Relaxed point defects in Hf3SnO8 (P-1)

Each is one defect in a periodic cell, named by the atoms that it adds and removes. Nearby atoms may have rearranged, and its site needn't be the most stable one. Unless it was free, the lattice is the bulk crystal's, which may come from another functional.

One O vacancy (Hf24O63Sn8, charge +2), loosely relaxed in r2SCAN:
95
Lattice="1.5619 10.6421 0.0263 -9.471 5.4502 0.1296 -0.8809 -5.2602 10.204" pbc="T T T"
Hf -0.601 4.24 0.17
Hf 0.22 9.542 0.197
Hf -5.691 4.297 0.299
Hf -4.92 9.637 0.311
O -2.132 0.732 0.951
O -1.352 6.097 0.977
O -5.656 11.506 1.012
O -6.474 6.204 1.076
O -4.509 2.562 1.307
O -3.781 7.894 1.347
O -4.126 5.221 1.419
O -9.256 5.255 1.449
O -8.856 7.902 1.373
O -8.503 10.594 1.379
O -8.05 13.236 1.393
O -3.334 10.531 1.466
O -1.7 3.406 1.606
O -0.898 8.692 1.617
O -6.845 3.483 1.706
O -6.068 8.95 1.847
Hf -0.98 1.524 2.392
Hf -0.118 6.846 2.375
Hf -5.327 7.014 2.534
Hf -4.512 12.281 2.5
Sn -3.364 3.772 2.726
Sn -2.547 9.049 2.736
Sn -7.895 9.139 2.733
Sn -8.52 3.823 2.814
O -2.635 1.967 3.525
O -1.752 7.264 3.566
O -6.191 12.628 3.659
O 0.102 2.868 3.838
O -6.905 7.638 3.799
O -0.343 0.27 3.865
O -4.937 2.996 3.9
O 0.945 8.209 3.891
O -4.09 8.309 3.948
O -8.603 10.897 3.885
O -4.682 5.735 3.968
O -3.984 11.012 4.029
O -2.228 4.694 4.151
O -7.376 4.829 4.164
O -1.532 10.021 4.186
Hf -3.855 1.211 4.969
Hf -3.03 6.486 4.989
Hf -8.223 6.568 5.076
Hf -7.435 12.026 5.193
Hf -1.411 -1.037 5.294
Hf -0.594 4.208 5.336
Hf -5.725 4.339 5.346
Hf -4.719 9.594 5.474
O -2.168 0.779 6.09
O -1.294 6.069 6.085
O -5.744 11.372 6.105
O -6.531 6.114 6.195
O -4.817 -0.194 6.427
O -4.657 2.515 6.447
O -4.096 5.138 6.395
O -9.231 5.197 6.432
O -8.368 10.487 6.378
O -9.789 2.622 6.541
O -3.797 7.841 6.477
O -8.99 7.922 6.519
O -7.028 3.478 6.72
O -1.851 3.476 6.741
O -2.632 -1.84 6.758
O -6.145 8.851 6.751
Sn -6.226 1.746 7.585
Sn -1.099 1.694 7.553
Sn -0.333 7.027 7.594
Sn -5.412 7.051 7.6
Hf -4.287 -1.454 7.944
Hf -3.536 3.879 7.905
Hf -8.642 3.966 7.946
Hf -7.822 9.267 7.934
O -2.764 2.038 8.677
O -7.895 2.079 8.686
O -7.083 7.422 8.696
O -1.973 7.358 8.723
O -0.339 0.241 8.828
O 0.453 5.546 8.827
O -5.489 0.305 8.922
O -0.738 -2.426 8.976
O 0.066 2.894 8.977
O -4.696 5.607 8.951
O -5.108 2.961 9.062
O -4.319 8.273 9.071
O -3.151 -0.599 9.332
O -2.354 4.684 9.324
O -7.476 4.736 9.402
O -6.682 10.071 9.409
Hf -3.936 1.241 10.09
Hf -9.024 1.26 10.12
Hf -3.144 6.524 10.114
Hf -8.232 6.616 10.115

One O vacancy (Hf24O63Sn8), loosely relaxed in r2SCAN:
95
Lattice="1.5619 10.6421 0.0263 -9.471 5.4502 0.1296 -0.8809 -5.2602 10.204" pbc="T T T"
Hf 0.235 9.567 0.229
Hf -0.506 4.226 0.261
Hf -5.708 4.276 0.27
Hf -4.907 9.597 0.268
O -2.098 0.767 0.963
O -6.471 6.117 1.026
O -1.356 6.077 0.993
O -5.678 11.446 1.039
O -4.518 2.537 1.305
O -3.693 7.853 1.313
O -8.866 7.958 1.337
O -4.137 5.193 1.405
O -8.053 13.291 1.384
O -9.226 5.291 1.466
O -3.349 10.518 1.451
O -8.474 10.666 1.471
O -1.719 3.432 1.629
O -6.051 8.733 1.62
O -0.912 8.736 1.633
O -6.848 3.457 1.691
Hf -0.891 1.615 2.393
Hf -0.15 6.883 2.389
Hf -5.308 6.93 2.458
Hf -4.529 12.252 2.491
Sn -3.386 3.766 2.744
Sn -2.589 9.054 2.739
Sn -8.514 3.828 2.804
Sn -7.458 9.362 3.058
O -2.613 1.985 3.538
O -1.84 7.294 3.56
O -6.236 12.605 3.618
O -6.909 7.337 3.659
O -0.346 0.315 3.874
O 0.191 2.91 3.864
O -4.961 2.97 3.895
O -4.19 8.325 3.903
O 0.956 8.27 3.867
O -4.665 5.675 3.95
O 0.386 5.723 3.964
O -3.963 11.016 4.012
O -7.408 4.741 4.224
O -2.273 4.684 4.18
O -1.538 10.018 4.188
Hf -3.846 1.205 4.955
Hf -3.052 6.481 5.002
Hf -8.205 6.577 5.043
Hf -7.499 11.975 5.121
Hf -1.398 -1.03 5.28
Hf -0.585 4.242 5.287
Hf -5.725 4.325 5.353
Hf -4.814 9.615 5.433
O -2.176 0.773 6.099
O -5.765 11.389 6.116
O -6.524 6.105 6.202
O -1.379 6.067 6.154
O -4.864 -0.193 6.411
O -4.643 2.51 6.435
O -4.107 5.128 6.402
O -9.242 5.197 6.446
O -8.387 10.484 6.406
O -9.779 2.601 6.508
O -8.963 7.901 6.534
O -3.828 7.857 6.453
O -2.627 -1.836 6.737
O -7.001 3.483 6.746
O -1.835 3.47 6.739
O -6.183 8.831 6.743
Sn -1.072 1.689 7.542
Sn -6.227 1.727 7.57
Sn -0.322 7.03 7.583
Sn -5.417 7.054 7.604
Hf -4.269 -1.439 7.932
Hf -3.503 3.877 7.892
Hf -8.631 3.96 7.939
Hf -7.843 9.261 7.946
O -2.741 2.025 8.665
O -7.877 2.085 8.7
O -7.071 7.429 8.736
O -1.972 7.359 8.708
O -0.727 -2.406 8.949
O -0.326 0.247 8.859
O -5.463 0.29 8.912
O -4.667 5.618 8.938
O 0.455 5.569 8.853
O -5.085 2.95 9.026
O 0.058 2.906 8.987
O -4.306 8.276 9.052
O -3.102 -0.64 9.338
O -2.342 4.679 9.342
O -7.458 4.762 9.36
O -6.686 10.068 9.385
Hf -3.89 1.203 10.075
Hf -9.03 1.309 10.146
Hf -3.113 6.525 10.116
Hf -8.244 6.608 10.151

One O vacancy (Hf24O63Sn8, charge +1, atomic moments summing to 0.7 μB), relaxed in r2SCAN:
95
Lattice="1.5619 10.6421 0.0263 -9.471 5.4502 0.1296 -0.8809 -5.2602 10.204" pbc="T T T"
Hf -0.561 4.252 0.216
Hf 0.225 9.563 0.214
Hf -5.708 4.286 0.287
Hf -4.908 9.62 0.277
O -2.111 0.767 0.95
O -1.359 6.098 0.98
O -6.472 6.15 1.045
O -5.673 11.474 1.023
O -4.52 2.554 1.308
O -3.717 7.872 1.325
O -4.135 5.208 1.41
O -8.822 7.967 1.392
O -8.491 10.651 1.428
O -8.058 13.28 1.389
O -9.241 5.292 1.452
O -3.346 10.531 1.456
O -1.706 3.426 1.62
O -0.908 8.738 1.632
O -6.856 3.471 1.701
O -6.04 8.801 1.692
Hf -0.938 1.573 2.395
Hf -0.146 6.88 2.385
Hf -5.302 6.957 2.485
Hf -4.536 12.266 2.496
Sn -3.38 3.77 2.736
Sn -2.578 9.058 2.738
Sn -8.527 3.83 2.811
Sn -7.728 9.195 2.826
O -2.626 1.975 3.526
O -1.807 7.289 3.563
O -6.242 12.593 3.627
O -6.908 7.427 3.703
O -0.342 0.286 3.859
O 0.141 2.88 3.863
O -4.954 2.979 3.898
O 0.525 5.621 3.881
O -4.154 8.32 3.923
O 0.943 8.252 3.886
O -4.673 5.698 3.96
O -3.98 11.017 4.018
O -2.262 4.689 4.169
O -7.398 4.766 4.206
O -1.544 10.024 4.19
Hf -3.857 1.212 4.96
Hf -3.046 6.487 4.995
Hf -8.216 6.566 5.062
Hf -7.499 12.003 5.154
Hf -1.415 -1.027 5.29
Hf -0.588 4.24 5.304
Hf -5.725 4.331 5.352
Hf -4.773 9.611 5.451
O -2.173 0.787 6.089
O -1.339 6.079 6.121
O -5.768 11.385 6.103
O -6.532 6.107 6.202
O -4.847 -0.187 6.416
O -4.653 2.517 6.44
O -4.105 5.142 6.403
O -9.239 5.191 6.434
O -8.369 10.477 6.384
O -9.791 2.611 6.533
O -8.977 7.91 6.529
O -3.813 7.856 6.465
O -7.016 3.485 6.74
O -1.843 3.485 6.742
O -6.167 8.84 6.743
O -2.632 -1.828 6.755
Sn -1.089 1.703 7.545
Sn -6.234 1.734 7.57
Sn -0.336 7.036 7.597
Sn -5.416 7.055 7.598
Hf -4.289 -1.439 7.937
Hf -3.519 3.883 7.896
Hf -8.641 3.967 7.946
Hf -7.835 9.265 7.938
O -2.755 2.036 8.668
O -7.888 2.087 8.696
O -7.075 7.433 8.718
O -1.981 7.365 8.716
O -0.336 0.251 8.84
O 0.454 5.563 8.835
O -5.48 0.299 8.912
O -4.682 5.617 8.941
O -0.736 -2.416 8.984
O 0.06 2.907 8.984
O -5.099 2.955 9.039
O -4.317 8.277 9.062
O -3.128 -0.617 9.334
O -2.351 4.687 9.335
O -7.47 4.759 9.377
O -6.69 10.078 9.396
Hf -3.917 1.228 10.076
Hf -9.025 1.288 10.135
Hf -3.135 6.531 10.117
Hf -8.24 6.622 10.132
